Crystal record: V3ReS6Se2 (Imm2)

This crystal was built from Ta3ReS6Se2 (Imm2; itself a constructed crystal) by replacing Ta by V.

How was it computed?
rVV10: plane-wave DFT (our DFT code), gave the structure
mBEEF: meta-GGA DFT (VASP), at the rVV10 geometry

Computing times, on virtual CPUs of a shared AMD EPYC server
Method | k-points | One run
rVV10 (our DFT code) | 9×9×9 | 2.8 min on 4 CPUs
r2SCAN+D3(BJ) (VASP) | 9×9×9 | not given
mBEEF (VASP) | 9×9×9 | not given
HSEsol (our DFT code) | 5×5×5 | 1.9 min on 8 CPUs
HSE06+D3(BJ) (our DFT code) | 5×5×5 | 2.2 min on 8 CPUs
PBEsol+DMFT (w2dynamics) | 12×12×12 | not given
One run is the wall time to compute the 12-atom cell from scratch, at fixed geometry with those k-points, plus any analysis of its bands, orbitals and charges, which differs between methods. DMFT's k-points and times are for primitive cells, which can have fewer atoms, and one run covers its bands and all the iterations of its loop.

Spin-orbit coupling is left out of the properties listed below, though the crystal holds Re. The formation energy's elemental references include the S8 molecule. mBEEF is a meta-GGA that was fitted to molecules, solids and adsorption together. mBEEF typically makes a semiconductor's gap 0.5 eV too narrow. Bulk V3ReS6Se2 was computed with parallel spins. At its relaxed geometry under rVV10, the lower of two antiparallel starts ends within 15 meV per magnetic atom, so the true order is left open. The geometry comes from the rVV10 functional, which tends to make lattice constants too large, by up to about 3%.

Where are the atoms?
The crystal is orthorhombic (Imm2). Its primitive cell in POSCAR format:
V3ReS6Se2
1.0
0 -3.2232 0
-5.5908 0 0
-2.7954 1.6116 -12.3901
S Se V Re
6 2 3 1
Direct
0.9386 0.7444 0.8772
0.0614 0.6216 0.1228
0.6913 0.6521 0.3826
0.3087 0.0348 0.6174
0.561 0.1127 0.1219
0.439 0.2346 0.8781
0.8177 0.5262 0.6355
0.1823 0.1617 0.3645
0 0.0114 0
0.7503 0.2603 0.5005
0.2497 0.7608 0.4995
0.5 0.5095 0

What does the calculation predict?
Property | Method and value
Band gap (eV) | rVV10 gives 0.00, mBEEF gives 0.22
Formation energy (eV/atom) | rVV10 gives −0.843
Spin moment per atom (μB) | rVV10 gives 0.15, mBEEF gives 0.17
Volume per atom (Å³) | rVV10 gives 18.61

It has no band gap in rVV10, and the states at the Fermi level are mainly V d. Dynamical mean-field theory (PBEsol+DMFT in w2dynamics; U = 4.9 eV and J = 0.64 eV on V d; a static U of 3 eV on S p and 3 eV on Se p) describes the paramagnet at 600 K. Such results depend on U and J, and some true Mott insulators stay metals. The paramagnet is a metal whose quasiparticles are damped, so its mass enhancement is rough. It has a mass enhancement of 1.5 and no large unscreened d moment.